Relaxed structures: P42/mnm TaO2(100) on Fm-3m Cu(110)

5 cells of TaO2(100) on 8 of Cu(110), with [012] along [1-1-4]; the film is strained by +2.1% and +0.0% in the plane and −1.4% along its normal. The learned potential PET-MAD placed the film on the substrate, for up to three pairs of terminations. DFT then relaxed up to 6 Å on each side of the interface, with the rest of the substrate held and the rest of the film rigid, and the same atoms of each slab alone.

The interface (80 Cu, 50 O and 25 Ta atoms), relaxed in r2SCAN+rVV10:
155
Lattice="2.5239 7.1388 0 -10.0957 0 0 0 0 38.4" pbc="T T F"
Cu -8.83 1.783 7.039
Cu -6.306 1.783 7.039
Cu -3.782 1.783 7.039
Cu -1.258 1.783 7.039
Cu -6.306 5.352 7.039
Cu -3.782 5.352 7.039
Cu -1.258 5.352 7.039
Cu 1.266 5.352 7.039
Cu -7.568 3.568 8.174
Cu -5.044 3.568 8.174
Cu -2.52 3.568 8.174
Cu 0.004 3.568 8.174
Cu -7.568 7.137 8.174
Cu -5.044 7.137 8.174
Cu -2.52 7.137 8.174
Cu 0.004 7.137 8.174
Cu -8.829 1.785 9.471
Cu -6.305 1.785 9.471
Cu -3.781 1.785 9.471
Cu -1.257 1.785 9.471
Cu -6.305 5.354 9.471
Cu -3.781 5.354 9.471
Cu -1.257 5.354 9.471
Cu 1.267 5.354 9.471
Cu -10.094 0 10.706
Cu -7.57 0 10.706
Cu -5.047 0 10.706
Cu -2.523 0 10.706
Cu -7.57 3.569 10.706
Cu -5.046 3.569 10.706
Cu -2.523 3.569 10.706
Cu 0.001 3.569 10.706
Cu -8.834 1.785 11.945
Cu -6.31 1.785 11.945
Cu -3.786 1.785 11.945
Cu -1.262 1.785 11.945
Cu -6.31 5.354 11.945
Cu -3.786 5.354 11.945
Cu -1.262 5.354 11.945
Cu 1.262 5.354 11.945
Cu -7.574 0.007 13.236
Cu -5.053 0.004 13.234
Cu -7.569 3.563 13.244
Cu -5.054 3.565 13.223
Cu -2.527 3.577 13.22
Cu 0.006 3.576 13.222
Cu -7.57 7.137 13.225
Cu 0.002 7.135 13.196
Cu -1.267 1.79 14.438
Cu -8.824 1.779 14.486
Cu -6.314 1.794 14.53
Cu -3.796 1.797 14.478
Cu -3.793 5.348 14.47
Cu -6.315 5.353 14.493
Cu -1.259 5.36 14.477
Cu 1.276 5.356 14.501
Cu -10.09 0.005 15.748
Cu -2.524 0.002 15.673
Cu -2.526 3.591 15.729
Cu 0.015 3.572 15.72
Cu -5.058 0.003 15.758
Cu -7.569 3.573 15.818
Cu -5.064 3.575 15.761
Cu -5.037 7.116 15.754
Cu -1.264 1.813 16.924
Cu -8.817 1.78 17.019
Cu -3.776 1.799 16.988
Cu -3.799 5.331 17.036
Cu -1.26 5.317 17.027
Cu -6.322 1.784 17.126
Cu -6.319 5.338 17.051
Cu 1.295 5.335 17.058
Cu -2.503 0.003 18.073
Cu 0.042 3.501 18.122
Cu -7.657 0.034 18.2
Cu -2.551 3.582 18.224
Cu -2.462 7.08 18.167
Cu -0.067 0.096 18.263
Cu -5.029 3.521 18.285
Cu -7.473 3.472 18.437
O -2.142 2.546 19.924
O -4.829 0.717 19.966
O 0.099 3.974 19.976
Ta 0.877 5.744 20.005
O -4.732 6.453 19.991
O -7.452 4.838 20.081
Ta -6.639 1.114 20.506
Ta -3.918 2.336 20.477
Ta -6.566 6.476 20.559
Ta -1.577 4.172 21.052
O -0.695 5.939 21.263
O -8.446 1.149 21.474
O -3.558 4.048 21.466
O 1.724 6.946 21.458
O -5.832 2.607 21.565
O -3.331 1.296 22.106
O -3.442 7.081 22.1
O -0.874 2.831 22.21
O -5.869 5.422 22.209
O -8.264 3.819 22.316
Ta -1.606 6.624 22.948
Ta -1.485 0.959 22.985
Ta -6.533 3.784 23.027
Ta -3.844 5.318 22.993
Ta -9.19 2.231 23.066
O -7.289 2.1 24.027
O 0.285 6.401 23.996
O -9.89 0.575 24.078
O -4.733 3.588 24.061
O -2.183 5.008 24.187
O -4.752 0.708 24.486
O -2.223 2.092 24.514
O -4.741 6.401 24.498
O 0.336 3.48 24.552
O -7.236 4.916 24.558
Ta -6.544 0.91 25.468
Ta -4.02 2.338 25.468
Ta -1.496 3.765 25.468
Ta 1.028 5.193 25.468
Ta -6.544 6.621 25.468
O -8.337 1.121 26.52
O -5.813 2.549 26.52
O -3.289 3.977 26.52
O -0.765 5.405 26.52
O 1.759 6.832 26.52
O -3.311 1.159 26.925
O -0.787 2.586 26.925
O -8.359 4.014 26.925
O -5.835 5.442 26.925
O -3.311 6.87 26.925
Ta -1.488 0.889 27.903
Ta -9.06 2.316 27.903
Ta -6.536 3.744 27.903
Ta -4.012 5.172 27.903
Ta -1.488 6.6 27.903
O -9.764 0.624 28.957
O -7.24 2.052 28.957
O -4.716 3.479 28.957
O -2.192 4.907 28.957
O 0.332 6.335 28.957
O -4.645 0.515 29.536
O -2.121 1.943 29.536
O 0.403 3.371 29.536
O -7.169 4.799 29.536
O -4.645 6.226 29.536
Ta -6.52 0.88 30.269
Ta -3.996 2.308 30.269
Ta -1.472 3.736 30.269
Ta 1.051 5.164 30.269
Ta -6.52 6.591 30.269
O -7.985 0.527 31.49
O -5.461 1.954 31.49
O -2.937 3.382 31.49
O -0.413 4.81 31.49
O 2.111 6.238 31.49

The strained slab of P42/mnm TaO2(100) alone (50 O and 25 Ta atoms), relaxed in r2SCAN+rVV10:
75
Lattice="2.5239 7.1388 0 -10.0957 0 0 0 0 25.6" pbc="T T F"
O -2.857 3.199 6.643
O -7.68 0.222 6.682
O 0.091 3.994 7.03
O -4.887 1.025 7.106
O -7.43 5.337 7.085
Ta -3.987 2.453 8.034
Ta -1.631 3.805 8.005
Ta -6.42 6.795 8.001
Ta -6.548 0.863 8.141
Ta 1.136 5.091 8.136
O 1.684 6.958 8.772
O -8.393 1.382 8.9
O -5.906 2.677 8.864
O -0.774 5.53 8.871
O -3.336 4.223 8.956
O -0.807 2.647 9.332
O -3.333 1.23 9.391
O -5.866 5.523 9.37
O -8.347 3.987 9.519
O -3.243 6.854 9.48
Ta -1.486 0.957 10.389
Ta -9.21 2.281 10.492
Ta -6.434 3.865 10.463
Ta -4.156 5.184 10.49
Ta -1.372 6.699 10.451
O -9.78 0.612 11.428
O -7.321 2.142 11.408
O -2.183 5.049 11.403
O 0.352 6.394 11.434
O -4.729 3.495 11.483
O 0.318 3.596 11.847
O -4.734 0.68 11.873
O -2.211 2.137 11.854
O -7.301 4.931 11.893
O -4.673 6.465 11.874
Ta -6.528 0.93 12.889
Ta -4.004 2.358 12.889
Ta -1.48 3.786 12.889
Ta 1.044 5.213 12.889
Ta -6.528 6.641 12.889
O -8.321 1.142 13.941
O -5.797 2.569 13.941
O -3.273 3.997 13.941
O -0.749 5.425 13.941
O 1.774 6.853 13.941
O -3.295 1.179 14.347
O -0.771 2.607 14.347
O -8.343 4.034 14.347
O -5.819 5.462 14.347
O -3.295 6.89 14.347
Ta -1.472 0.909 15.325
Ta -9.044 2.337 15.325
Ta -6.52 3.764 15.325
Ta -3.996 5.192 15.325
Ta -1.472 6.62 15.325
O -9.748 0.644 16.378
O -7.224 2.072 16.378
O -4.7 3.5 16.378
O -2.176 4.928 16.378
O 0.348 6.355 16.378
O -4.629 0.536 16.957
O -2.105 1.963 16.957
O 0.419 3.391 16.957
O -7.153 4.819 16.957
O -4.629 6.247 16.957
Ta -6.504 0.901 17.69
Ta -3.981 2.329 17.69
Ta -1.456 3.756 17.69
Ta 1.067 5.184 17.69
Ta -6.504 6.612 17.69
O -7.969 0.547 18.911
O -5.445 1.975 18.911
O -2.921 3.402 18.911
O -0.397 4.83 18.911
O 2.127 6.258 18.911
